Relaxed point defects in WTi4C5 (I4/m)

Each is one defect in a periodic cell, named by the atoms that it adds and removes. Nearby atoms may have rearranged, and its site needn't be the most stable one. Unless it was free, the lattice is the bulk crystal's, which may come from another functional.

Cu in place of one Ti atom (C40CuTi31W8), relaxed in r2SCAN:
80
Lattice="-6.8407 6.8407 0 -6.8407 -6.8407 0 6.8407 0 8.6404" pbc="T T T"
W -6.821 -6.805 0.001
C -7.579 -4.824 0.001
Cu -5.665 -4.063 0.001
C -10.252 -3.419 0.001
Ti -8.184 -2.77 0.001
C -6.162 -1.989 0.001
Ti -10.912 -1.379 0.001
Ti -4.107 -1.393 0.001
C -8.884 -0.684 0.001
C -2.044 -0.688 0.001
W -6.868 0.012 0.001
C -11.619 0.65 0.001
C -4.788 0.691 0.001
Ti -2.766 1.348 0.001
Ti -9.617 1.389 0.001
C -7.517 2.056 0.001
Ti -5.47 2.753 0.001
C -10.224 3.432 0.001
Ti -8.173 4.121 0.001
C -6.137 4.79 0.001
Ti -4.776 -6.154 2.147
C -5.44 -4.099 2.198
W -3.436 -3.426 2.155
C -8.197 -2.74 2.157
C -1.361 -2.725 2.155
Ti -6.159 -2.076 2.151
C -4.109 -1.376 2.157
Ti -8.892 -0.667 2.16
Ti -2.054 -0.67 2.157
C -6.841 0.003 2.161
C 0.01 0.011 2.159
Ti -4.785 0.661 2.155
C -9.574 1.377 2.159
C -2.732 1.368 2.162
Ti -7.515 2.07 2.157
Ti -0.646 2.056 2.151
C -5.462 2.735 2.163
W -3.403 3.415 2.166
Ti -6.157 4.797 2.154
C -4.097 5.466 2.161
Ti -2.75 -5.478 4.324
Ti -5.476 -4.09 4.346
C -3.414 -3.421 4.327
Ti -1.358 -2.752 4.314
C -6.147 -2.043 4.326
C 0.693 -2.043 4.317
Ti -4.087 -1.364 4.325
C -8.884 -0.686 4.321
C -2.043 -0.686 4.321
W -6.833 0.004 4.323
W 0.007 0.004 4.319
C -4.788 0.686 4.317
C 2.052 0.686 4.326
Ti -2.75 1.363 4.319
C -7.523 2.05 4.316
C -0.683 2.05 4.326
Ti -5.476 2.751 4.297
C -3.414 3.42 4.315
Ti -1.358 4.089 4.328
Ti -4.087 5.477 4.318
C -5.439 2.741 6.445
C -2.732 -5.473 6.48
Ti -0.647 -4.785 6.492
W -3.403 -3.425 6.477
C -1.356 -2.74 6.486
Ti 0.682 -2.076 6.492
Ti -6.157 -2.043 6.489
C -4.097 -1.374 6.482
C 2.732 -1.376 6.485
Ti -2.051 -0.667 6.482
C -6.83 0.011 6.484
C -0.001 0.003 6.481
Ti -4.776 0.687 6.496
Ti 2.056 0.661 6.487
C -2.733 1.377 6.483
Ti -0.674 2.07 6.486
C 1.379 2.735 6.48
W -3.436 3.415 6.487
C -1.361 4.115 6.488
Ti -2.054 6.171 6.486

Cu in place of one W atom (C40CuTi32W7, net moment 0.7 μB), relaxed in r2SCAN:
80
Lattice="-6.8407 6.8407 0 -6.8407 -6.8407 0 6.8407 0 8.6404" pbc="T T T"
C -7.532 -4.75 0.001
Ti -5.508 -4.13 0.001
C -10.258 -3.419 0.001
C -3.417 -3.419 0.001
Ti -8.225 -2.739 0.001
C -6.153 -2.048 0.001
Ti -4.097 -1.386 0.001
Ti -10.969 -1.328 0.001
C -8.887 -0.683 0.001
C -2.085 -0.693 0.001
W -6.837 0.002 0.001
Cu 0 -0.001 0.004
C -11.589 0.696 0.001
C -4.788 0.687 0.001
Ti -2.707 1.332 0.001
Ti -9.578 1.389 0.001
C -7.523 2.052 0.001
Ti -5.45 2.742 0.001
Ti -8.168 4.133 0.001
C -6.143 4.754 0.001
Ti -4.808 -6.177 2.149
W -3.417 -3.419 2.146
Ti -6.177 -2.067 2.148
Ti -8.907 -0.658 2.148
Ti -2.027 -0.661 2.15
Ti -4.768 0.662 2.148
Ti -0.659 2.032 2.149
Ti -7.498 2.071 2.148
W -3.417 3.422 2.146
Ti -6.175 4.812 2.15
C -5.471 -4.116 2.16
C -8.215 -2.732 2.16
C -1.363 -2.721 2.161
C -4.104 -1.376 2.16
C -6.838 0.002 2.154
C -9.571 1.379 2.16
C -2.72 1.368 2.16
C -5.46 2.735 2.16
C -4.115 5.476 2.16
C 0.003 0.002 2.26
Ti -2.747 -5.475 4.319
Ti -5.473 -4.089 4.323
C -3.417 -3.419 4.321
Ti -1.361 -2.748 4.323
C -6.151 -2.048 4.31
C 0.69 -2.048 4.332
Ti -4.088 -1.362 4.319
C -8.887 -0.685 4.31
C -2.046 -0.685 4.332
W -6.837 0.002 4.263
C -4.788 0.688 4.31
C 2.053 0.688 4.332
Ti -2.747 1.366 4.323
C -7.524 2.052 4.31
C -0.683 2.052 4.332
Ti -5.473 2.752 4.319
C -3.417 3.422 4.321
Ti -1.361 4.093 4.319
Ti -4.088 5.478 4.323
W 0.003 0.002 4.379
C -6.838 0.002 6.383
C -2.72 -5.472 6.482
Ti -0.659 -4.809 6.493
W -3.417 -3.418 6.497
C -1.374 -2.732 6.483
Ti 0.663 -2.067 6.495
Ti -6.175 -2.028 6.493
C -4.115 -1.365 6.482
C 2.736 -1.376 6.483
Ti -2.066 -0.658 6.494
C 0.003 0.002 6.489
Ti -4.808 0.664 6.493
Ti 2.073 0.662 6.495
C -2.73 1.379 6.483
Ti -0.657 2.071 6.495
C -5.471 2.725 6.482
C 1.38 2.735 6.483
W -3.417 3.422 6.497
C -1.364 4.119 6.482
Ti -2.027 6.18 6.493

Cu in place of one C atom (C39CuTi32W8), relaxed in r2SCAN:
80
Lattice="-6.8407 6.8407 0 -6.8407 -6.8407 0 6.8407 0 8.6404" pbc="T T T"
Ti -5.484 -4.106 0.005
C -6.15 -2.049 0.002
Ti -10.947 -1.357 0.005
C -8.89 -0.691 0.002
C -4.791 0.691 0.002
Ti -2.735 1.357 0.005
C -7.532 2.049 0.002
Ti -8.198 4.106 0.005
Ti -4.617 -6.123 2.16
C -5.475 -4.115 2.16
W -3.42 -3.42 2.16
C -8.217 -2.712 2.16
C -1.366 -2.725 2.16
Ti -6.163 -2.038 2.16
C -4.128 -1.377 2.16
Ti -8.879 -0.678 2.16
Ti -2.224 -0.717 2.16
C -6.841 0 2.16
Cu 0 0 2.16
Ti -4.803 0.678 2.16
C -9.553 1.377 2.16
C -2.725 1.366 2.16
Ti -7.519 2.038 2.16
Ti -0.717 2.224 2.16
C -5.464 2.712 2.16
W -3.42 3.42 2.16
Ti -6.123 4.617 2.16
C -4.115 5.475 2.16
Ti -2.743 -5.474 4.342
Ti -5.484 -4.106 4.315
C -3.42 -3.42 4.323
Ti -1.357 -2.735 4.315
C -6.15 -2.049 4.318
C 0.685 -2.045 4.332
Ti -4.098 -1.367 4.342
C -8.89 -0.691 4.318
C -2.045 -0.685 4.332
W -6.841 0 4.335
C -4.791 0.691 4.318
C 2.045 0.685 4.332
Ti -2.735 1.357 4.315
C -7.532 2.049 4.318
C -0.685 2.045 4.332
Ti -5.474 2.743 4.342
C -3.42 3.42 4.323
Ti -1.367 4.098 4.342
Ti -4.106 5.484 4.315
W 0 0 4.551
C -6.841 0 6.424
C -2.737 -5.465 6.473
Ti -0.681 -4.763 6.46
W -3.42 -3.42 6.48
C -1.376 -2.737 6.488
Ti -6.159 -2.078 6.46
Ti 0.681 -2.078 6.501
C -4.103 -1.376 6.473
C 2.737 -1.376 6.488
Ti -2.078 -0.681 6.501
C 0 0 6.537
Ti -4.763 0.681 6.46
Ti 2.078 0.681 6.501
C -2.737 1.376 6.488
Ti -0.681 2.078 6.501
C -5.465 2.737 6.473
C 1.376 2.737 6.488
W -3.42 3.42 6.48
C -1.376 4.103 6.473
Ti -2.078 6.159 6.46
W -6.841 0 8.409
C -0.685 -4.796 8.629
C -3.42 -3.42 8.638
Ti -1.367 -2.743 8.618
Ti 2.743 -1.367 8.618
C 4.796 -0.685 8.629
W 0 0 8.626
C -4.796 0.685 8.629
Ti -2.743 1.367 8.618
Ti 1.367 2.743 8.618
C -3.42 3.42 8.638
C 0.685 4.796 8.629
